Relaxed structures from a DFT study of gaseous Si(NMe2)(OMe); name: (dimethylamido)(methoxo)silicon

They can include metastable forms and fragments. An ion may have rearranged or come apart. Learned potentials proposed many of the starting structures.

The neutral form of Si(NMe2)(OMe) (3 C, 9 H, 1 N, 1 O and 1 Si atoms, singlet), relaxed in ωB97X-D3(BJ):
15
pbc="F F F"
Si 0.5 0.389 -1.042
C -2.213 0.304 -0.86
N -0.945 0.066 -0.189
C -1.089 -0.436 1.167
H -2.037 0.678 -1.881
H -2.818 1.054 -0.319
H -2.808 -0.624 -0.933
H -1.64 -1.394 1.174
H -0.099 -0.594 1.614
H -1.651 0.281 1.793
C 3.01 0.061 -0.118
O 1.617 -0.029 0.118
H 3.471 -0.934 -0.002
H 3.234 0.433 -1.135
H 3.468 0.746 0.613

The cation of Si(NMe2)(OMe) (3 C, 9 H, 1 N, 1 O and 1 Si atoms, charge +1, doublet), relaxed in ωB97X-D3(BJ):
15
pbc="F F F"
Si 0.438 0.317 -0.858
C -2.278 0.306 -0.883
N -1.024 0.049 -0.155
C -1.181 -0.456 1.221
H -2.069 0.678 -1.897
H -2.869 1.061 -0.344
H -2.858 -0.625 -0.96
H -1.733 -1.407 1.197
H -0.201 -0.619 1.687
H -1.745 0.279 1.815
C 3.184 0.09 -0.18
O 1.745 0.023 -0.032
H 3.577 -0.923 -0.026
H 3.45 0.458 -1.179
H 3.562 0.769 0.594
